Relaxed surfaces of Sr4BiO7 (P21)

Miller indices refer to the conventional cell with roughly a = 7.1 Å, b = 6.2 Å, c = 9.3 Å, beta = 99.6°. A slab's termination, or an adsorbate's site, needn't be the most stable one. Unless it was free, the lattice is the bulk crystal's, which may come from another functional.

A (10-3) slab (8 Bi, 56 O and 32 Sr atoms, net moment 4 μB), relaxed in r2SCAN+rVV10 with the first 38 atoms held:
96
Lattice="6.0093 0 0 0 21.5394 0 0 0 26.8521" pbc="T T F"
Sr 3.023 1.452 11.527
Sr 5.769 7.818 11.577
Sr 0.04 12.303 11.574
Sr 3.039 18.747 11.7
O 3.383 16.237 11.822
O 5.721 5.418 11.887
Bi 2.997 14.161 11.908
Bi 6.001 3.321 11.983
O 2.716 12.064 12.004
O 0.378 1.244 12.069
Sr 0.035 20.274 12.191
Sr 3.044 5.178 12.317
Sr 2.765 9.663 12.314
Sr 0.019 16.03 12.364
O 3.713 21.096 13.013
O 4.001 7.486 13.079
O 4.741 13.9 13.069
O 4.215 3.091 13.203
O 4.874 18.155 13.23
O 1.211 7.991 13.649
O 1.87 14.467 13.622
O 0.997 3.597 13.773
O 0.708 11.526 13.839
O 1.736 18.722 13.783
Sr 5.769 1.419 14.538
Sr 0.04 5.904 14.535
Sr 3.023 16.592 14.488
Sr 3.039 12.348 14.661
O 3.383 9.838 14.783
O 5.721 20.558 14.849
Bi 2.997 7.762 14.869
Bi 6.001 18.461 14.945
O 2.716 5.664 14.965
O 0.378 16.385 15.031
Sr 0.035 13.874 15.152
Sr 2.765 3.264 15.275
Sr 0.019 9.631 15.325
Sr 3.044 20.318 15.278
O 1.894 10.097 7.995
O 1.189 20.664 7.963
O 0.414 3.093 8.054
O 2.603 5.64 8.359
O 0.402 16.393 8.364
Sr 3.052 3.351 8.683
Sr 2.875 7.968 8.679
Sr 5.805 14.161 8.75
Sr 5.888 18.693 8.672
O 3.435 0.991 8.841
O 3.309 18.531 8.758
Bi 0.046 9.775 8.956
Bi 2.928 20.556 8.999
O 5.499 11.841 9.081
O 0.467 7.609 9.211
Sr 6.006 0.936 9.328
Sr 0.149 5.218 9.291
Sr 3.047 11.555 9.516
Sr 2.535 16.32 9.454
O 3.534 5.721 9.552
O 3.856 14.017 9.986
O 4.746 20.42 10.119
O 4.839 3.018 10.3
O 4.14 9.394 10.285
O 0.852 17.69 10.643
O 1.171 14.332 10.726
O 1.729 3.552 10.798
O 0.967 10.015 10.802
O 1.927 20.782 10.769
O 3.971 1.068 16.05
O 4.734 7.53 16.055
O 4.931 11.84 16.083
O 4.175 18.29 16.126
O 3.856 14.932 16.209
O 1.136 1.688 16.567
O 1.835 8.064 16.552
O 1.742 12.202 16.733
O 0.851 18.605 16.867
O 0.529 5.362 17.3
Sr 0.043 21.067 17.336
Sr 5.54 16.302 17.398
Sr 3.001 10.146 17.524
O 3.472 3.474 17.642
Sr 3.154 5.864 17.561
O 2.494 20.781 17.772
Bi 3.051 1.308 17.896
Bi 5.932 12.066 17.853
O 0.431 10.091 18.011
O 0.305 14.091 18.094
Sr 2.8 18.46 18.102
Sr 5.88 3.114 18.173
Sr 0.047 7.731 18.169
Sr 2.884 13.929 18.18
O 5.607 5.443 18.493
O 3.407 16.228 18.488
O 3.419 7.989 18.798
O 4.899 0.986 18.857
O 4.194 11.958 18.89

A (001) slab (4 Bi, 28 O and 16 Sr atoms, net moment 4 μB), relaxed in r2SCAN+rVV10:
48
Lattice="6.0093 0 0 0 7.0512 0 0 0 32.4049" pbc="T T F"
O 1.646 2.669 7.982
Sr 2.941 4.811 7.971
Sr 5.944 0.898 8.354
O 4.606 2.929 8.498
O 0.624 5.57 8.564
O 3.461 0.069 8.699
Bi 2.966 2.036 9.439
O 2.737 4.011 10.325
Sr 0.155 3.762 10.375
O 1.193 1.317 10.472
Sr 2.824 6.345 11.073
O 4.001 1.541 11.16
O 0.937 5.465 12.13
Sr 5.779 0.703 12.429
Sr 3.113 3.351 12.827
O 4.219 5.664 12.98
O 5.733 3.008 13.102
Bi 0.025 4.932 13.911
O 3.794 1.714 14.57
O 0.448 6.842 14.716
O 1.776 4.192 14.832
Sr 3.061 6.431 15.142
O 4.932 4.479 15.61
Sr 0.087 2.138 15.672
Sr 3.092 3.307 16.733
O 1.927 0.967 16.795
Sr 0.056 6.066 17.263
O 4.781 1.254 17.573
O 3.453 5.655 17.689
O 0.789 3.732 17.835
Bi 3.029 0.513 18.494
O 2.728 2.438 19.303
O 1.214 6.833 19.425
Sr 0.108 2.095 19.578
Sr 2.775 4.742 19.976
O 3.942 7.031 20.275
O 0.996 3.904 21.245
Sr 5.828 6.152 21.332
O 4.198 4.128 21.933
Sr 3.159 1.683 22.03
O 5.742 1.434 22.08
Bi 5.97 3.409 22.966
O 0.457 5.377 23.706
O 3.629 6.927 23.841
O 1.602 2.516 23.907
Sr 2.94 4.548 24.051
Sr 5.946 0.635 24.434
O 4.651 2.776 24.423

A (110) slab (6 Bi, 42 O and 24 Sr atoms, net moment 6 μB), relaxed in r2SCAN+rVV10 with the first 24 atoms held:
72
Lattice="9.1868 0 0 1.2323 9.1821 0 0 0 27.9699" pbc="T T F"
Sr 8.595 2.413 12.244
O 8.963 9.098 12.349
Sr 4.778 7.091 12.532
O 2.135 6.575 12.55
Sr 8.638 6.635 12.933
Sr 3.495 1.979 12.961
O 6.164 2.469 13.012
O 1.456 3.635 13.104
O 4.313 4.576 13.161
O 6.106 9.02 13.289
Bi 6.61 0.682 14.048
Bi 2.577 5.207 14.106
O 6.646 6.067 14.308
O 8.411 1.483 14.684
O 2.541 0.759 14.929
O 0.776 5.721 14.989
O 3.634 6.763 15.065
Sr 5.692 3.944 15.234
O 8.284 8.128 15.179
Sr 1.781 8.498 15.294
Sr 0.592 3.172 15.56
O 5.553 1.408 15.726
O 3.023 3.925 15.726
Sr 5.641 8.036 15.687
O 8.832 5.186 7.833
Sr 9.861 7.436 7.859
O 2.15 2.926 8.285
Sr 4.645 3.167 8.261
O 4.271 0.738 8.448
Sr 8.908 2.869 8.513
O 2.589 8.801 8.536
O 7.539 7.818 8.619
Sr 4.921 7.494 8.724
O 5.883 5.18 8.771
Bi 2.533 1.231 9.463
O 6.692 2.238 9.502
Bi 7.776 5.924 9.479
O 9.689 6.622 10.127
O 3.941 5.804 10.193
O 0.82 1.713 10.526
O 3.761 2.635 10.586
O 8.216 4.148 10.581
Sr 5.736 0.166 10.669
Sr 1.906 4.549 10.745
O 4.319 8.943 10.911
Sr 1.798 8.39 11.044
Sr 5.664 4.113 11.218
O 6.783 6.656 11.171
Sr 8.662 6.378 16.841
O 0.868 1.264 17.004
Sr 3.523 1.853 17.017
O 7.92 3.871 17.052
O 6.236 6.429 17.5
Sr 7.251 1.385 17.627
Sr 3.536 5.877 17.583
O 4.99 3.744 17.693
O 1.516 7.539 17.706
O 4.342 8.585 17.666
Bi 6.644 4.675 18.636
Bi 1.383 0.058 18.67
O 5.203 0.845 18.991
O 2.33 1.821 19.381
O 8.42 5.571 19.369
O 8.772 0.552 19.544
Sr 9.439 3.104 19.616
O 2.279 4.8 19.648
Sr 5.561 7.772 19.636
O 6.968 2.904 19.673
Sr 4.328 3.039 20.035
O 5.239 5.381 19.995
Sr 0.998 6.979 20.082
O 3.206 7.886 20.139

A (100) slab (4 Bi, 28 O and 16 Sr atoms, net moment 4 μB), relaxed in r2SCAN+rVV10 with the first 17 atoms held:
48
Lattice="6.0093 0 0 0 9.1868 0 0 0 28.9083" pbc="T T F"
Sr 0.035 5.641 12.329
O 5.721 8.284 12.731
Sr 0.04 1.781 12.936
Sr 3.044 8.638 13.073
O 2.716 2.135 13.277
Sr 3.039 4.778 13.68
O 1.736 6.785 14.235
O 0.708 3.773 14.266
O 4.874 6.106 14.643
Bi 6.001 7.842 14.784
O 0.997 0.456 14.973
O 4.215 8.963 15.317
Sr 2.765 1.824 15.678
O 3.383 4.255 16.138
Sr 0.019 4.727 16.477
Sr 3.023 6.924 16.475
O 0.378 7.396 16.813
O 4.789 4.919 7.818
Bi 5.795 6.809 7.797
O 0.842 8.646 8.108
Sr 2.828 0.56 8.647
O 4.143 7.737 8.65
O 3.349 3.012 9.214
Sr 3.009 5.669 9.531
Sr 5.927 3.546 9.562
O 0.514 6.177 9.694
Sr 5.792 8.623 10.367
O 1.159 1.517 10.65
O 3.928 0.743 11.015
Bi 2.963 2.569 11.211
O 1.849 4.323 11.391
O 4.736 3.632 11.753
O 3.681 6.567 11.76
Sr 5.873 0.714 17.285
O 1.202 2.71 17.505
O 3.966 1.937 17.835
Bi 2.982 3.735 18.119
O 1.783 5.39 18.402
O 4.742 4.807 18.677
O 3.567 7.65 19.08
Sr 0.216 7.202 19.307
O 5.876 0.603 19.713
Sr 0.217 3.092 19.81
Sr 3.484 0.777 19.95
O 2.506 7.808 20.143
O 2.71 3.194 20.168
Sr 3.284 5.606 20.557
O 5.727 5.362 20.998

A (001) slab (6 Bi, 42 O and 24 Sr atoms, net moment 6 μB), relaxed in r2SCAN+rVV10 with the first 28 atoms held:
72
Lattice="6.0093 0 0 0 7.0512 0 0 0 41.4504" pbc="T T F"
O 4.874 4.493 15.606
Sr 0.035 2.133 15.66
Sr 3.039 3.312 16.745
O 1.87 0.953 16.799
Sr 0.019 6.057 17.284
O 4.741 1.236 17.539
O 3.383 5.641 17.69
O 0.708 3.714 17.837
Bi 2.997 0.511 18.483
O 2.716 2.454 19.277
O 1.211 6.841 19.494
Sr 0.04 2.056 19.566
Sr 2.765 4.763 20.003
O 4.001 0.01 20.223
O 0.997 3.831 21.227
Sr 5.769 6.128 21.447
Sr 3.044 1.784 21.884
O 4.215 4.05 21.956
O 5.721 1.386 22.173
Bi 6.001 3.329 22.967
O 3.713 0.126 23.614
O 0.378 5.25 23.761
O 1.736 2.604 23.912
Sr 3.023 4.834 24.166
Sr 0.035 0.528 24.705
O 4.874 2.887 24.652
Sr 3.039 1.707 25.791
O 1.87 6.399 25.844
O 1.584 2.677 7.986
Sr 2.884 4.816 7.965
Sr 5.889 0.901 8.358
O 4.55 2.933 8.487
O 0.568 5.574 8.567
O 3.402 0.074 8.691
Bi 2.913 2.043 9.434
O 2.689 4.018 10.32
Sr 0.099 3.765 10.373
O 1.146 1.323 10.476
O 3.96 1.547 11.147
Sr 2.773 6.352 11.068
O 0.894 5.463 12.131
Sr 5.728 0.706 12.429
Sr 3.06 3.359 12.822
O 4.172 5.669 12.974
O 5.679 3.012 13.102
Bi 5.986 4.935 13.911
O 3.749 1.713 14.553
O 0.405 6.843 14.714
O 1.726 4.19 14.836
Sr 3.016 6.431 15.138
Sr 0.011 4.46 26.313
O 4.73 6.701 26.615
O 3.409 4.048 26.736
O 0.745 2.127 26.898
Bi 2.981 5.956 27.54
O 2.675 0.828 28.348
O 1.168 5.222 28.477
Sr 0.056 0.481 28.628
Sr 2.723 3.134 29.022
O 3.898 5.428 29.319
O 0.955 2.293 30.304
Sr 5.778 4.539 30.382
O 4.151 2.517 30.974
Sr 3.104 0.075 31.077
O 5.693 6.874 31.13
Bi 5.917 1.797 32.017
O 0.398 3.766 32.759
O 3.573 5.317 32.883
O 1.545 0.907 32.963
Sr 2.884 2.939 33.092
O 4.588 1.164 33.464
Sr 5.888 6.075 33.485

A (10-3) slab (12 Bi, 84 O and 48 Sr atoms, net moment 8 μB), relaxed in r2SCAN+rVV10 with the first 48 atoms held:
144
Lattice="6.0093 0 0 0 21.5394 0 0 0 32.7744" pbc="T T F"
O 1.211 7.991 13.649
O 1.87 14.467 13.622
O 0.997 3.597 13.773
O 0.708 11.526 13.839
O 1.736 18.722 13.783
Sr 5.769 1.419 14.538
Sr 0.04 5.904 14.535
Sr 3.023 16.592 14.488
Sr 3.039 12.348 14.661
O 3.383 9.838 14.783
O 5.721 20.558 14.849
Bi 2.997 7.762 14.869
Bi 6.001 18.461 14.945
O 2.716 5.664 14.965
O 0.378 16.385 15.031
Sr 0.035 13.874 15.152
Sr 2.765 3.264 15.275
Sr 0.019 9.631 15.325
Sr 3.044 20.318 15.278
O 4.001 1.086 16.04
O 4.741 7.5 16.031
O 3.713 14.697 15.974
O 4.874 11.755 16.191
O 4.215 18.231 16.165
O 1.211 1.592 16.61
O 1.87 8.068 16.583
O 1.736 12.323 16.744
O 0.997 18.737 16.734
O 0.708 5.126 16.801
Sr 3.023 10.193 17.449
Sr 5.769 16.559 17.499
Sr 0.04 21.044 17.496
Sr 3.039 5.949 17.623
O 3.383 3.439 17.744
Bi 2.997 1.362 17.83
O 5.721 14.159 17.81
Bi 6.001 12.062 17.906
O 2.716 20.805 17.926
O 0.378 9.985 17.992
Sr 0.035 7.475 18.113
Sr 3.044 13.919 18.239
Sr 2.765 18.404 18.236
Sr 0.019 3.231 18.286
O 3.713 8.298 18.935
O 4.741 1.101 18.992
O 4.001 16.227 19.001
O 4.215 11.832 19.126
O 4.874 5.356 19.152
O 1.64 10.189 8.016
O 1.092 20.787 7.964
O 5.622 3.273 8.069
O 2.401 5.718 8.392
O 0.311 16.433 8.422
Sr 3.118 3.428 8.646
Sr 2.733 8.053 8.62
O 3.249 18.646 8.613
Sr 5.794 18.779 8.579
O 5.234 11.809 8.781
Sr 5.799 14.179 8.802
O 3.274 1.086 8.918
Bi 2.824 20.632 9.014
O 0.265 7.833 9.145
Bi 5.943 9.919 9.106
Sr 5.914 1.044 9.331
Sr 0.063 5.306 9.344
Sr 2.502 16.471 9.367
Sr 2.893 11.78 9.543
O 3.367 5.856 9.55
O 3.787 14.237 9.888
O 4.098 9.504 10.097
O 4.667 20.506 10.084
O 4.732 3.149 10.366
O 0.753 17.832 10.54
O 1.656 3.559 10.729
O 1.17 14.094 10.727
O 1.849 20.792 10.795
O 0.893 10.219 10.865
Sr 2.972 1.432 11.595
Sr 5.75 7.947 11.694
O 2.973 16.353 11.805
Sr 3.028 18.818 11.778
O 5.759 5.493 11.852
O 3.266 12.135 11.944
Sr 5.87 12.332 11.9
Bi 2.993 14.264 11.868
O 0.315 1.29 12.036
Bi 5.99 3.363 12.001
Sr 3.069 5.19 12.175
Sr 5.946 20.334 12.195
Sr 0.186 16.189 12.328
Sr 2.603 9.853 12.475
O 3.903 7.521 12.996
O 4.743 14.282 13.015
O 3.675 21.134 13.047
O 4.211 3.167 13.207
O 4.859 18.163 13.236
O 1.854 1.66 19.538
O 1.206 16.656 19.568
O 0.67 20.229 19.727
O 1.738 5.542 19.76
O 0.899 12.302 19.778
Sr 5.608 9.97 20.299
Sr 3.191 3.634 20.446
Sr 0.065 14.633 20.599
Sr 2.942 21.028 20.579
O 3.32 18.533 20.738
O 0.261 7.688 20.83
Bi 2.985 16.46 20.774
Bi 5.997 5.559 20.906
Sr 2.865 7.491 20.874
O 2.754 14.33 20.923
Sr 0.024 1.005 20.996
O 5.978 3.47 20.969
Sr 2.745 11.876 21.08
Sr 5.977 18.391 21.179
O 3.898 9.604 21.91
O 4.175 5.729 22.047
O 4.66 16.264 22.045
O 4.853 20.571 21.979
O 3.757 1.991 22.234
O 1.727 16.675 22.409
O 1.093 10.319 22.677
O 1.662 20.857 22.69
O 0.783 5.586 22.887
Sr 5.898 8.043 23.231
O 0.362 13.968 23.224
Sr 5.507 3.352 23.407
Sr 3.067 14.517 23.431
Sr 2.91 18.78 23.443
O 3.269 11.99 23.629
Bi 2.938 9.904 23.669
Bi 5.828 20.731 23.761
O 0.269 18.737 23.856
Sr 2.794 5.644 23.973
O 2.229 8.014 23.993
Sr 0.113 16.395 24.128
Sr 2.789 1.044 24.195
O 0.244 1.178 24.161
Sr 5.738 11.77 24.155
O 3.315 3.39 24.353
O 5.405 14.105 24.383
O 2.617 16.55 24.706
O 4.645 9.634 24.759
O 4.097 20.575 24.81

A (100) slab (6 Bi, 42 O and 24 Sr atoms, net moment 6 μB), relaxed in r2SCAN+rVV10 with the first 31 atoms held:
72
Lattice="6.0093 0 0 0 9.1868 0 0 0 35.851" pbc="T T F"
Sr 3.039 4.778 13.68
O 1.736 6.785 14.235
O 0.708 3.773 14.266
O 4.874 6.106 14.643
Bi 6.001 7.842 14.784
O 0.997 0.456 14.973
O 4.215 8.963 15.317
Sr 2.765 1.824 15.678
O 3.383 4.255 16.138
Sr 0.019 4.727 16.477
Sr 3.023 6.924 16.475
O 0.378 7.396 16.813
Sr 5.769 0.641 17.274
O 1.211 2.688 17.635
O 4.001 2.009 17.978
Bi 2.997 3.809 18.168
O 1.87 5.545 18.309
O 4.741 4.866 18.716
O 3.713 7.878 18.686
Sr 0.035 6.873 19.272
O 5.721 0.329 19.674
Sr 0.04 3.013 19.879
Sr 3.044 0.684 20.015
O 2.716 3.368 20.22
Sr 3.039 6.01 20.622
O 0.708 5.006 21.208
O 1.736 8.017 21.178
O 4.874 7.338 21.585
Bi 6.001 9.074 21.726
O 0.997 1.688 21.916
O 4.215 1.009 22.259
O 4.79 4.929 7.813
Bi 5.792 6.819 7.798
O 0.837 8.657 8.107
Sr 2.827 0.568 8.639
O 4.141 7.745 8.652
O 3.353 3.019 9.21
Sr 3.003 5.673 9.521
Sr 5.921 3.555 9.563
O 0.511 6.189 9.696
Sr 5.795 8.637 10.369
O 1.15 1.533 10.638
O 3.917 0.741 11.008
Bi 2.959 2.573 11.204
O 1.848 4.33 11.387
O 3.676 6.553 11.748
O 4.731 3.635 11.758
Sr 0.038 5.659 12.324
O 5.722 8.29 12.745
Sr 0.036 1.798 12.944
Sr 3.059 8.61 13.063
O 2.698 2.129 13.259
Sr 2.787 3.047 22.551
O 3.38 5.543 23.065
Sr 0.034 6 23.421
Sr 3.023 8.135 23.531
O 0.365 8.649 23.791
Sr 5.886 1.958 24.209
O 1.208 3.957 24.419
O 3.969 3.172 24.743
Bi 2.983 4.962 25.033
O 1.785 6.624 25.354
O 4.734 6.049 25.603
O 3.563 8.879 26.045
Sr 0.213 8.454 26.272
O 5.876 1.846 26.644
Sr 0.22 4.333 26.731
Sr 3.484 2.015 26.874
O 2.714 4.419 27.086
O 2.512 9.04 27.116
Sr 3.279 6.82 27.497
O 5.725 6.586 27.935

A (110) slab (10 Bi, 70 O and 40 Sr atoms, net moment 10 μB), relaxed in r2SCAN+rVV10 with the first 48 atoms held:
120
Lattice="9.1868 0 0 1.2323 9.1821 0 0 0 37.0572" pbc="T T F"
Bi 6.61 0.682 14.048
Bi 2.577 5.207 14.106
O 6.646 6.067 14.308
O 8.411 1.483 14.684
O 2.541 0.759 14.929
O 0.776 5.721 14.989
O 3.634 6.763 15.065
Sr 5.692 3.944 15.234
O 8.284 8.128 15.179
Sr 1.781 8.498 15.294
Sr 0.592 3.172 15.56
O 5.553 1.408 15.726
O 3.023 3.925 15.726
Sr 5.641 8.036 15.687
Sr 8.595 6.346 16.787
O 7.731 3.849 16.893
O 0.903 1.326 17.094
Sr 3.546 1.842 17.075
Sr 7.406 1.386 17.476
Sr 3.495 5.912 17.504
O 6.164 6.402 17.556
O 1.456 7.568 17.648
O 4.313 8.509 17.705
O 4.874 3.771 17.832
Bi 6.61 4.615 18.592
Bi 2.577 9.14 18.649
O 5.413 0.818 18.852
O 8.411 5.415 19.228
O 8.731 0.472 19.533
O 2.541 4.692 19.473
O 2.402 1.514 19.609
O 7.051 2.879 19.723
Sr 0.549 3.249 19.838
Sr 5.692 7.877 19.778
Sr 9.778 7.105 20.104
Sr 4.409 2.787 20.231
O 5.553 5.341 20.27
O 3.023 7.857 20.269
Sr 7.363 1.096 21.331
O 7.731 7.781 21.437
O 0.903 5.258 21.638
Sr 3.546 5.774 21.619
Sr 2.262 0.663 22.048
Sr 7.406 5.319 22.02
O 4.931 1.152 22.099
O 9.41 2.319 22.191
O 3.081 3.259 22.249
O 4.874 7.703 22.376
O 8.911 5.142 7.895
Sr 9.886 7.4 7.861
Sr 4.551 3.221 8.286
O 4.24 0.712 8.416
O 2.096 2.878 8.377
O 2.553 8.776 8.532
Sr 8.86 2.811 8.572
O 6.015 5.126 8.681
Sr 4.947 7.419 8.689
O 7.569 7.781 8.656
O 6.611 2.201 9.445
Bi 2.525 1.152 9.481
Bi 7.837 5.894 9.518
O 3.986 5.394 9.7
O 9.721 6.597 10.178
Sr 5.688 0.184 10.641
O 0.83 1.642 10.591
O 8.263 4.132 10.64
O 3.775 2.467 10.665
Sr 1.956 4.503 10.69
O 4.308 8.748 10.825
Sr 1.783 8.38 11.064
Sr 5.693 4.04 11.166
O 6.746 6.571 11.178
Sr 8.661 2.421 12.31
O 8.928 9.098 12.341
O 2.179 6.575 12.571
Sr 4.812 7.079 12.566
Sr 8.651 6.611 12.928
O 6.203 2.47 13.008
Sr 3.525 2.034 13.061
O 1.48 3.637 13.101
O 4.3 4.576 13.105
O 6.081 9.053 13.262
Bi 6.62 8.544 23.143
Bi 1.338 3.89 23.205
O 5.383 4.715 23.33
O 7.189 0.177 23.714
O 2.537 8.604 23.954
O 8.714 4.404 24.063
O 2.391 5.426 24.179
Sr 4.48 2.628 24.34
O 7.058 6.807 24.262
Sr 9.742 7.2 24.453
Sr 8.511 1.852 24.645
Sr 4.41 6.699 24.747
O 4.334 0.078 24.819
O 1.76 2.603 24.815
Sr 7.423 5.061 25.919
Sr 2.283 0.53 26.086
O 6.646 2.554 26.113
O 9.998 9.166 26.154
O 4.99 5.102 26.579
Sr 6.016 0.046 26.726
Sr 2.285 4.551 26.665
O 3.074 7.267 26.723
O 3.735 2.423 26.798
O 9.446 6.224 26.811
Bi 5.407 3.348 27.717
Bi 1.373 7.918 27.777
O 5.202 8.705 28.091
O 7.193 4.235 28.435
O 1.114 0.475 28.493
O 5.744 1.576 28.75
Sr 8.22 1.768 28.68
O 1.033 3.478 28.738
Sr 4.323 6.451 28.698
O 8.77 8.386 28.684
Sr 3.099 1.709 29.129
O 4.024 4.059 29.097
Sr 8.937 5.655 29.181
O 1.975 6.534 29.214
